Relaxed crystal structures

Hf2Se3 (P63/mmc), relaxed in r2SCAN+rVV10:
{"group": "P6_3/mmc", "cell": {"a": 3.86, "c": 18.169}, "sites": [["Hf", "4e", 0, 0, 0.1637], ["Se", "2c", "1/3", "2/3", 0.25], ["Se", "4f", "1/3", "2/3", 0.5838]]}

Sn2Se3 (R-3m), relaxed in r2SCAN+rVV10:
{"group": "R-3m", "cell": {"a": 3.899, "c": 61.484}, "sites": [["Sn", "6c", 0, 0, 0.0497], ["Sn", "6c", 0, 0, 0.1477], ["Se", "6c", 0, 0, 0.2581], ["Se", "6c", 0, 0, 0.3579], ["Se", "6c", 0, 0, 0.457]]}

Pb2Se3 (R-3m), relaxed in r2SCAN+rVV10:
{"group": "R-3m", "cell": {"a": 4.175, "c": 27.182}, "sites": [["Pb", "6c", 0, 0, 0.4024], ["Se", "3a", 0, 0, 0], ["Se", "6c", 0, 0, 0.2078]]}

Pb2Se3 (C2/m), relaxed in r2SCAN+rVV10:
{"group": "C2/m", "cell": {"a": 7.656, "b": 4.364, "c": 9.898, "beta": 116.34}, "sites": [["Pb", "4i", 0.4207, 0, 0.203], ["Se", "2a", 0, 0, 0], ["Se", "4i", 0.8566, 0, 0.381]]}

Ni2Se3 (Pbcn), relaxed in r2SCAN+rVV10:
{"group": "Pbcn", "cell": {"a": 8.61, "b": 6.172, "c": 6.269}, "sites": [["Ni", "8d", 0.1046, 0.2546, 0.0361], ["Se", "8d", 0.1553, 0.3914, 0.3965], ["Se", "4c", 0, 0.9527, 0.25]]}

Co2Se3 (Pbcn), relaxed in r2SCAN+rVV10:
{"group": "Pbcn", "cell": {"a": 8.568, "b": 6.029, "c": 6.131}, "sites": [["Co", "8d", 0.1054, 0.252, 0.0357], ["Se", "8d", 0.1534, 0.3908, 0.3983], ["Se", "4c", 0, 0.9517, 0.25]]}

Co2Se3 (Pbcn), relaxed in optB88-vdW:
{"group": "Pbcn", "cell": {"a": 8.667, "b": 6.118, "c": 6.18}, "sites": [["Co", "8d", 0.1064, 0.2527, 0.0362], ["Se", "8d", 0.1541, 0.3912, 0.4003], ["Se", "4c", 0, 0.952, 0.25]]}
